Relaxed surfaces of Ba2InTlO5 (Ima2)

Miller indices refer to the conventional cell with roughly a = 17.1 Å, b = 6.2 Å, c = 6.0 Å. A slab's termination, or an adsorbate's site, needn't be the most stable one. Unless it was free, the lattice is the bulk crystal's, which may come from another functional.

A (010) slab (16 Ba, 8 In, 40 O and 8 Tl atoms), relaxed in r2SCAN with the first 22 atoms held:
72
Lattice="5.9668 0 0 0 17.2191 0 0 0 28.4485" pbc="T T F"
O 1.489 0.103 12.689
O 4.472 0.103 12.729
O 1.489 8.506 12.689
O 4.472 8.506 12.729
O 5.332 4.305 13.572
Tl 3.126 4.305 13.927
O 2.848 10.898 13.962
O 2.848 14.931 13.962
In 2.962 0 14.224
In 2.962 8.61 14.224
Ba 5.962 10.472 14.165
Ba 5.962 15.356 14.165
Ba 5.962 1.863 14.283
Ba 5.962 6.747 14.283
O 2.848 2.288 14.487
O 2.848 6.321 14.487
Tl 3.126 12.914 14.522
O 5.332 12.914 14.877
O 4.472 8.713 15.72
O 4.472 17.116 15.72
O 1.489 8.713 15.76
O 1.489 17.116 15.76
O 2.859 10.928 8.295
O 2.859 14.901 8.295
Ba 0.016 10.326 8.364
Ba 0.016 15.503 8.364
Tl 3.094 12.914 8.482
O 5.475 12.914 8.803
O 4.514 8.685 9.741
O 4.514 17.144 9.741
O 1.441 8.663 9.761
O 1.441 17.165 9.761
O 2.425 12.914 10.783
Tl 0.199 12.914 10.915
Ba 2.986 1.796 10.966
Ba 2.986 6.814 10.966
Ba 2.99 10.45 11.102
Ba 2.99 15.379 11.102
In 5.952 0.09 11.213
In 5.952 8.519 11.213
O 5.816 2.295 11.283
O 5.816 6.315 11.283
O 5.852 10.879 11.414
O 5.852 14.95 11.414
Tl 0.161 4.305 11.476
O 2.426 4.305 11.829
O 2.367 12.914 16.679
Tl 0.145 12.914 16.934
Ba 2.981 1.903 17.08
Ba 2.981 6.706 17.08
O 5.877 2.25 17.203
O 5.877 6.359 17.203
Ba 3.008 10.481 17.197
Ba 3.008 15.348 17.197
In 5.954 8.757 17.267
O 5.722 10.896 17.323
O 5.722 14.932 17.323
In 5.954 17.072 17.267
Tl 0.122 4.305 17.433
O 2.309 4.305 17.963
O 1.523 0.113 18.727
O 1.523 8.497 18.727
O 4.488 0.207 18.794
O 4.488 8.402 18.794
O 5.286 4.305 19.6
Ba 0.04 1.935 20.069
Tl 3.083 4.305 20.062
Ba 0.04 6.675 20.069
In 2.979 0.196 20.191
In 2.979 8.413 20.191
O 2.765 2.221 20.696
O 2.765 6.388 20.696

A (010) slab (16 Ba, 8 In, 40 O and 8 Tl atoms), relaxed in r2SCAN with the first 22 atoms held:
72
Lattice="5.9668 0 0 0 17.2191 0 0 0 28.4485" pbc="T T F"
O 1.489 0.103 12.689
O 4.472 0.103 12.729
O 1.489 8.506 12.689
O 4.472 8.506 12.729
O 5.332 4.305 13.572
Tl 3.126 4.305 13.927
O 2.848 10.898 13.962
O 2.848 14.931 13.962
In 2.962 0 14.224
In 2.962 8.61 14.224
Ba 5.962 10.472 14.165
Ba 5.962 15.356 14.165
Ba 5.962 1.863 14.283
Ba 5.962 6.747 14.283
O 2.848 2.288 14.487
O 2.848 6.321 14.487
Tl 3.126 12.914 14.522
O 5.332 12.914 14.877
O 4.472 8.713 15.72
O 4.472 17.116 15.72
O 1.489 8.713 15.76
O 1.489 17.116 15.76
O 3.013 10.925 8.279
O 3.013 14.904 8.279
Ba 5.92 10.306 8.363
Tl 3.152 12.914 8.434
Ba 5.92 15.523 8.363
O 5.542 12.914 8.767
O 4.502 8.658 9.749
O 4.502 17.17 9.749
O 1.444 8.668 9.764
O 1.444 17.16 9.764
O 2.422 12.914 10.699
Tl 0.213 12.914 10.891
Ba 2.983 1.8 10.969
Ba 2.983 6.81 10.969
Ba 2.988 10.447 11.102
Ba 2.988 15.382 11.102
In 5.952 0.098 11.213
In 5.952 8.512 11.213
O 5.818 2.296 11.287
O 5.818 6.313 11.287
O 5.845 10.882 11.392
O 5.845 14.947 11.392
Tl 0.165 4.305 11.481
O 2.427 4.305 11.828
O 2.368 12.914 16.675
Tl 0.144 12.914 16.937
Ba 2.979 1.899 17.087
Ba 2.979 6.711 17.087
O 5.875 2.251 17.202
O 5.875 6.359 17.202
Ba 3.007 10.48 17.202
Ba 3.007 15.349 17.202
In 5.953 8.756 17.268
O 5.725 10.896 17.311
O 5.725 14.933 17.311
In 5.953 17.073 17.268
Tl 0.122 4.305 17.438
O 2.311 4.305 17.955
O 1.523 0.109 18.726
O 1.523 8.5 18.726
O 4.485 0.204 18.791
O 4.485 8.406 18.791
O 5.293 4.305 19.607
Tl 3.088 4.305 20.048
Ba 0.039 1.926 20.069
Ba 0.039 6.684 20.069
In 2.978 0.185 20.198
In 2.978 8.425 20.198
O 2.763 2.228 20.662
O 2.763 6.382 20.662

A (110) slab (16 Ba, 8 In, 40 O and 8 Tl atoms), relaxed in r2SCAN with the first 30 atoms held:
72
Lattice="9.6027 0 0 -3.7076 11.343 0 0 0 27.2357" pbc="T T F"
O 5.369 2.423 11.573
O 3.516 8.095 11.573
O 6.695 5.469 11.766
O 4.841 11.141 11.766
Tl 4.796 4.556 11.908
Tl 2.943 10.228 11.908
O 0.13 4.754 12.135
O -1.724 10.425 12.135
O 1.07 1.922 12.173
O -0.784 7.594 12.173
Ba 3.6 1.181 13.055
O 3.079 4.287 13.106
Ba 1.747 6.853 13.055
O 1.225 9.959 13.106
In 0.98 3.482 13.618
In -0.874 9.153 13.618
O 8.413 2.892 14.13
O 6.559 8.564 14.13
Ba 0.223 0.078 14.181
Ba -1.63 5.749 14.181
O 1.828 2.17 15.063
O 0.914 5.01 15.101
O -0.026 7.842 15.063
O -0.94 10.682 15.101
Tl 6.868 2.094 15.328
Tl 5.014 7.766 15.328
O 4.797 1.71 15.469
O 2.943 7.382 15.469
O 7.665 0.035 15.663
O 5.811 5.707 15.663
O 4.18 8.238 8.087
O 6.389 2.118 8.443
In 6.145 8.319 8.413
Ba 4.208 11.327 8.53
Ba 6.427 4.643 8.575
O -2.144 7.069 9.19
O -2.928 10.002 9.337
O -0.087 1.547 9.484
O -0.961 4.402 9.505
Tl 4.844 1.439 9.59
Tl 3.076 7.09 9.643
O 4.017 5.117 9.828
O 1.004 6.993 9.936
O 2.078 10.723 9.93
O 2.911 0.989 10.025
Ba 1.485 3.562 9.952
Ba -0.171 9.412 10.112
In 0.959 0.319 10.745
In -0.814 6.043 10.707
Ba 7.992 2.614 11.434
Ba 6.107 8.248 11.681
Ba 3.629 4.289 15.562
Ba 1.728 9.974 15.791
In 2.816 0.942 16.516
In 0.975 6.597 16.511
Ba 0.228 3.287 17.112
O 0.79 0.687 17.258
O -0.999 5.944 17.266
O 5.504 8.696 17.275
Ba -1.332 8.914 17.285
O 7.122 2.991 17.423
Tl 6.704 5.167 17.619
Tl 5.017 10.877 17.606
O 0.179 11.032 17.726
O 1.15 8.195 17.762
O 2.101 5.307 17.862
O 3.284 2.519 18.08
Ba 5.538 1.15 18.691
Ba 3.385 7.911 18.677
In 3.531 4.319 18.836
O 3.392 10.501 18.816
O 5.131 5.484 19.129

A (011) slab (12 Ba, 6 In, 30 O and 6 Tl atoms), relaxed in r2SCAN with the first 18 atoms held:
54
Lattice="8.5058 0 0 -4.2529 8.6096 0 0 0 26.7495" pbc="T T F"
O 6.455 2.288 12.152
O -2.051 6.321 12.152
Tl 1.982 4.305 12.326
In 2.31 0 12.417
In 6.563 0 12.417
O 0.185 0.103 12.445
O 0.185 8.506 12.445
O 2.576 2.288 12.521
O 2.576 6.321 12.521
Tl -1.847 4.305 12.743
O 0.182 4.305 13.648
O 6.569 0.103 14.543
Ba 4.416 1.863 14.515
Ba 4.416 6.747 14.515
O -1.937 8.506 14.543
Ba 0.246 1.863 14.597
O 5.365 4.305 14.564
Ba 0.246 6.747 14.597
O 4.399 0.024 8.164
In 2.273 0.062 8.175
In 2.273 8.548 8.175
O -4.106 8.586 8.164
Tl 6.277 4.305 8.27
O 2.215 2.242 8.402
O 6.592 2.301 8.422
O -1.914 6.309 8.422
O 2.215 6.367 8.402
Tl 2.362 4.305 8.487
O 4.395 4.305 9.475
Ba 0.13 1.867 10.174
Ba 4.413 1.856 10.227
Ba 0.13 6.742 10.174
Ba 4.413 6.753 10.227
O 2.265 0.029 10.307
O 2.265 8.581 10.307
O 0.988 4.305 10.396
O 2.333 2.248 16.615
Tl 6.224 4.305 16.556
O 2.333 6.361 16.615
In 6.622 0.031 16.667
O 4.493 0.065 16.727
O -4.012 8.545 16.727
In -1.884 8.578 16.667
O 6.8 2.286 16.935
O -1.706 6.323 16.935
Tl 2.437 4.305 17.156
O 4.516 4.305 18.056
Ba 0.299 1.894 18.649
Ba 0.299 6.716 18.649
Ba 4.502 1.756 18.659
Ba 4.502 6.853 18.659
O 2.335 0.056 18.843
O 1.024 4.305 18.813
O 2.335 8.553 18.843

A (211) slab (12 Ba, 6 In, 30 O and 6 Tl atoms), relaxed in r2SCAN with the first 18 atoms held:
54
Lattice="8.5058 0 0 -0.0672 9.6024 0 0 0 26.4567" pbc="T T F"
O 4.236 8.563 11.713
In 2.108 8.668 11.734
In 6.361 8.668 11.734
O 0.911 3.857 11.752
O -0.017 8.748 11.804
O 6.321 1.234 12.51
O 2.442 1.071 12.84
Ba -0.039 6.069 12.79
Ba 4.298 6.032 12.864
Tl 1.848 2.965 13.558
O 2.114 7.634 13.594
O 6.367 7.819 13.685
Tl 6.525 2.781 13.933
O 6.321 4.85 14.296
Ba 4.214 9.409 14.439
Ba 0.045 9.372 14.513
O 2.442 4.687 14.626
O 0.048 2.38 14.744
O 8.477 0.743 7.849
O 4.25 0.9 7.894
In 2.094 1.226 8.105
In 6.391 1.25 8.121
O 6.098 6.466 8.065
O 1.788 3.023 8.968
Ba 8.233 7.781 9.036
Ba 4.212 7.956 9.013
O 6.472 2.881 9.379
Tl 5.955 4.972 9.492
O 6.279 9.487 9.709
O 2.155 0.038 9.797
Tl 2.165 4.709 10.124
O 1.944 6.789 10.305
Ba 8.48 1.708 10.731
Ba 4.303 1.744 10.805
O 4.235 4.387 10.781
O 6.599 6.596 10.951
O 5.042 2.016 15.418
O 0.049 6.687 15.507
In 2.169 6.694 15.538
In 6.426 6.784 15.536
O 4.286 6.895 15.62
O 1.905 8.928 16.451
O 6.779 8.887 16.533
Ba 4.45 4.181 16.743
Ba 0.149 4.122 16.815
Tl 6.218 1.139 17.269
Tl 2.564 1.083 17.364
O 6.466 6.096 17.524
O 2.094 6.147 17.575
O 2.301 3.008 17.756
O 6.616 3.01 17.889
Ba 0.022 7.576 18.015
O 4.387 0.278 18.196
Ba 4.295 7.43 18.183
